Relaxed structures from a DFT study of SiH2(NMe2)2 adsorbed on bare NiAl(110)

They can include metastable forms and reference structures, such as a clean host or a free molecule. Learned potentials proposed many of the starting structures, and made any amorphous part.

A slab (Al32C4H14N2Ni32Si), relaxed in r2SCAN+rVV10 with the first 32 atoms held:
85
Lattice="11.4299 0 0 -5.7149 8.0822 0 0 0 27" pbc="T T F"
Al 1.429 0 5
Al 4.286 0 5
Al 7.144 0 5
Al 10.001 0 5
Ni 0 2.021 5
Ni 2.857 2.021 5
Ni 5.715 2.021 5
Ni 8.572 2.021 5
Al -1.429 4.041 5
Al 1.429 4.041 5
Al 4.286 4.041 5
Al 7.144 4.041 5
Ni -2.857 6.062 5
Ni 0 6.062 5
Ni 2.857 6.062 5
Ni 5.715 6.062 5
Ni 0 0 7.021
Ni 2.857 0 7.021
Ni 5.715 0 7.021
Ni 8.572 0 7.021
Al -1.429 2.021 7.021
Al 1.429 2.021 7.021
Al 4.286 2.021 7.021
Al 7.144 2.021 7.021
Ni -2.857 4.041 7.021
Ni 0 4.041 7.021
Ni 2.857 4.041 7.021
Ni 5.715 4.041 7.021
Al -4.286 6.062 7.021
Al -1.429 6.062 7.021
Al 1.429 6.062 7.021
Al 4.286 6.062 7.021
Ni 5.725 2.01 9.004
Ni 8.56 2.01 9.001
Al 7.144 4.034 9.021
Ni 2.861 6.027 9.046
Ni 5.721 6.05 9.001
Ni -2.863 6.051 9.004
Al -4.286 8.07 9.033
Al -1.426 8.075 9.007
Al 1.427 8.069 9.026
Al 4.281 8.076 9.005
Ni 0.032 2.03 9.088
Ni 2.826 2.029 9.098
Al -1.419 4.027 9.06
Al 1.429 4.035 9.07
Al 4.275 4.026 9.06
Ni -0.006 6.028 9.053
Ni 5.756 4.031 10.934
Ni 8.53 4.027 10.933
Ni 5.685 8.047 10.917
Ni -2.835 8.051 10.918
Ni -0.013 8.074 10.936
Ni 2.875 8.075 10.938
Al 4.331 1.983 11.064
Al 9.959 1.989 11.057
Ni 2.858 4.037 11.127
Ni -0.002 4.053 11.129
Al -1.467 6.077 11.1
Al 4.319 6.069 11.094
Al 1.429 6.152 11.069
Al 7.14 1.994 11.153
Al -4.283 6.063 11.153
Al 1.423 1.849 11.302
H 3.118 3.976 12.649
H -0.263 4.029 12.651
Si 1.43 4.023 12.89
N 1.41 2.277 13.417
H -0.698 2.194 13.69
H 3.512 2.152 13.709
H 0.17 0.708 14.093
H 2.611 0.683 14.099
C 0.214 1.8 14.138
C 2.589 1.775 14.148
N 1.446 5.208 14.134
H 3.547 5.326 14.247
H -0.649 5.382 14.253
H 0.237 6.895 14.489
H 2.7 6.861 14.493
C 0.25 5.817 14.691
C 2.66 5.781 14.69
H 0.256 2.121 15.184
H 2.543 2.093 15.195
H 2.701 5.627 15.775
H 0.21 5.668 15.777

A slab (Al32C4H14N2Ni32Si), relaxed in r2SCAN+rVV10 with the first 32 atoms held:
85
Lattice="11.4299 0 0 -5.7149 8.0822 0 0 0 27" pbc="T T F"
Al 1.429 0 5
Al 4.286 0 5
Al 7.144 0 5
Al 10.001 0 5
Ni 0 2.021 5
Ni 2.857 2.021 5
Ni 5.715 2.021 5
Ni 8.572 2.021 5
Al -1.429 4.041 5
Al 1.429 4.041 5
Al 4.286 4.041 5
Al 7.144 4.041 5
Ni -2.857 6.062 5
Ni 0 6.062 5
Ni 2.857 6.062 5
Ni 5.715 6.062 5
Ni 0 0 7.021
Ni 2.857 0 7.021
Ni 5.715 0 7.021
Ni 8.572 0 7.021
Al -1.429 2.021 7.021
Al 1.429 2.021 7.021
Al 4.286 2.021 7.021
Al 7.144 2.021 7.021
Ni -2.857 4.041 7.021
Ni 0 4.041 7.021
Ni 2.857 4.041 7.021
Ni 5.715 4.041 7.021
Al -4.286 6.062 7.021
Al -1.429 6.062 7.021
Al 1.429 6.062 7.021
Al 4.286 6.062 7.021
Al 10.014 0.001 9.025
Ni 2.849 2.007 9.009
Ni 5.719 2.018 9.011
Ni 8.574 2.017 9.015
Al -1.423 4.047 9.028
Al 1.427 4.04 9.023
Al 4.278 4.029 9.039
Al 7.143 4.042 9.012
Ni -2.857 6.067 9.021
Ni 0.003 6.056 9.013
Al -1.42 8.081 9.039
Al 1.429 8.08 9.041
Ni 0 1.992 9.059
Ni 2.886 6.073 9.062
Ni 5.667 6.068 9.078
Al -4.303 8.07 9.053
Ni 2.88 0.012 10.937
Ni 8.605 -0.001 10.946
Ni 0.015 4.047 10.945
Ni 2.839 4.022 10.937
Ni 5.728 4.021 10.914
Ni 8.559 4.053 10.93
Ni 5.719 0.001 10.957
Al 1.44 2.033 11.121
Al 4.291 2.022 11.133
Al 7.145 2.02 11.131
Al -1.449 2.108 11.069
Al -4.268 6.037 11.059
Al -1.424 6.06 11.143
Al 1.42 6.062 11.115
Ni 5.704 8.063 11.135
Al 4.257 5.954 11.4
H 9.97 0.347 11.862
Si 5.993 7.354 13.253
N 4.528 6.225 13.451
H 3.019 7.713 13.611
H 5.713 4.479 13.664
H -4.338 6.436 13.684
H -0.102 2.469 14.014
H 9.912 1.41 14.088
H 4.02 4.299 14.143
C 3.371 6.829 14.144
C 4.879 4.975 14.164
H 2.549 6.108 14.162
N 0.309 0.446 14.528
C -0.551 1.616 14.547
H 2.125 1.553 14.596
C 1.602 0.745 15.13
H -3.473 7.946 15.126
H 5.15 5.194 15.202
H 3.641 7.099 15.17
H -0.731 1.925 15.583
H 1.459 1.068 16.168

A slab (Al32C4H14N2Ni32Si), relaxed in rev-vdW-DF2 with the first 32 atoms held:
85
Lattice="11.5225 0 0 -5.7612 8.1476 0 0 0 27.2187" pbc="T T F"
Al 1.441 0 5.04
Al 4.321 0 5.04
Al 7.202 0 5.04
Al 10.082 0 5.04
Ni 0 2.037 5.04
Ni 2.88 2.037 5.04
Ni 5.761 2.037 5.04
Ni 8.641 2.037 5.04
Al -1.441 4.074 5.04
Al 1.441 4.074 5.04
Al 4.321 4.074 5.04
Al 7.202 4.074 5.04
Ni -2.88 6.111 5.04
Ni 0 6.111 5.04
Ni 2.88 6.111 5.04
Ni 5.761 6.111 5.04
Ni 0 0 7.078
Ni 2.88 0 7.078
Ni 5.761 0 7.078
Ni 8.641 0 7.078
Al -1.441 2.037 7.078
Al 1.441 2.037 7.078
Al 4.321 2.037 7.078
Al 7.202 2.037 7.078
Ni -2.88 4.074 7.078
Ni 0 4.074 7.078
Ni 2.88 4.074 7.078
Ni 5.761 4.074 7.078
Al -4.321 6.111 7.078
Al -1.441 6.111 7.078
Al 1.441 6.111 7.078
Al 4.321 6.111 7.078
Ni 5.77 2.028 9.072
Ni 8.632 2.028 9.07
Al -1.431 4.062 9.136
Al 1.44 4.068 9.148
Al 4.311 4.059 9.134
Al 7.202 4.068 9.097
Ni -2.884 6.103 9.073
Ni -0.005 6.076 9.125
Ni 2.882 6.074 9.117
Ni 5.767 6.101 9.069
Al -4.32 8.137 9.104
Al -1.437 8.142 9.08
Al 1.439 8.139 9.1
Al 4.316 8.143 9.078
Ni 2.847 2.05 9.173
Ni 0.033 2.05 9.161
Ni 5.802 4.065 11.027
Ni 8.601 4.061 11.028
Ni -2.861 8.113 11.008
Ni -0.013 8.145 11.027
Ni 2.899 8.146 11.029
Ni 5.734 8.11 11.008
Al 4.364 2 11.162
Al 10.043 2.007 11.157
Ni -0.002 4.088 11.218
Ni 2.883 4.073 11.212
Al -1.479 6.128 11.197
Al 4.355 6.12 11.192
Al 1.441 6.213 11.164
Al 7.198 2.013 11.256
Al -4.317 6.111 11.255
Al 1.436 1.857 11.401
H 3.133 4.024 12.761
H -0.25 4.074 12.768
Si 1.443 4.068 12.992
N 1.428 2.313 13.536
H -0.688 2.225 13.797
H 3.543 2.196 13.808
H 0.189 0.734 14.224
H 2.644 0.715 14.22
N 1.461 5.294 14.215
C 0.229 1.835 14.258
C 2.618 1.816 14.262
H 3.572 5.405 14.319
H -0.644 5.473 14.322
H 2.722 6.943 14.622
H 0.255 6.985 14.616
C 2.682 5.85 14.785
C 0.261 5.892 14.785
H 2.582 2.142 15.316
H 0.264 2.167 15.311
H 0.208 5.71 15.875
H 2.731 5.662 15.874

A slab (Al32C4H14N2Ni32Si), relaxed in vdW-DF2 with the first 32 atoms held:
85
Lattice="11.7522 0 0 -5.8761 8.3101 0 0 0 27.7614" pbc="T T F"
Al 1.469 0 5.141
Al 4.407 0 5.141
Al 7.346 0 5.141
Al 10.283 0 5.141
Ni 0 2.078 5.141
Ni 2.938 2.078 5.141
Ni 5.876 2.078 5.141
Ni 8.814 2.078 5.141
Al -1.469 4.155 5.141
Al 1.469 4.155 5.141
Al 4.407 4.155 5.141
Al 7.346 4.155 5.141
Ni -2.938 6.233 5.141
Ni 0 6.233 5.141
Ni 2.938 6.233 5.141
Ni 5.876 6.233 5.141
Ni 0 0 7.219
Ni 2.938 0 7.219
Ni 5.876 0 7.219
Ni 8.814 0 7.219
Al -1.469 2.078 7.219
Al 1.469 2.078 7.219
Al 4.407 2.078 7.219
Al 7.346 2.078 7.219
Ni -2.938 4.155 7.219
Ni 0 4.155 7.219
Ni 2.938 4.155 7.219
Ni 5.876 4.155 7.219
Al -4.407 6.233 7.219
Al -1.469 6.233 7.219
Al 1.469 6.233 7.219
Al 4.407 6.233 7.219
Ni 5.877 2.07 9.237
Ni 8.813 2.071 9.236
Ni -2.934 6.218 9.24
Ni 5.874 6.214 9.237
Ni 0.037 2.088 9.328
Ni 2.898 2.088 9.345
Al -1.445 4.14 9.344
Al 4.382 4.136 9.343
Al 7.346 4.145 9.29
Ni -0.002 6.196 9.283
Ni 2.937 6.193 9.276
Al -4.407 8.288 9.29
Al -1.465 8.301 9.27
Al 1.468 8.306 9.287
Al 4.401 8.301 9.267
Al 1.467 4.145 9.365
Ni -2.925 8.26 11.238
Ni 5.854 8.256 11.239
Ni 5.911 4.137 11.263
Ni 8.779 4.132 11.264
Ni -0.011 8.3 11.262
Ni 2.954 8.301 11.264
Al 4.452 2.029 11.376
Al 10.243 2.036 11.37
Al -1.508 6.242 11.421
Al 4.44 6.233 11.418
Al 1.469 6.331 11.36
Al 7.34 2.047 11.488
Ni 2.913 4.143 11.501
Ni 0.022 4.159 11.508
Al 7.349 6.217 11.483
Al 1.463 1.855 11.679
H -0.158 4.142 13.122
H 3.098 4.095 13.112
Si 1.471 4.11 13.383
N 1.456 2.315 13.861
H -0.669 2.212 14.146
H 3.577 2.174 14.154
H 0.209 0.737 14.572
H 2.671 0.715 14.574
C 0.242 1.829 14.6
C 2.657 1.807 14.604
N 1.49 5.263 14.684
H 3.606 5.373 14.81
H -0.621 5.451 14.813
H 2.774 6.918 15.057
H 0.267 6.965 15.055
C 2.724 5.838 15.25
C 0.278 5.884 15.251
H 2.62 2.139 15.648
H 0.281 2.162 15.644
H 0.238 5.732 16.337
H 2.759 5.683 16.336
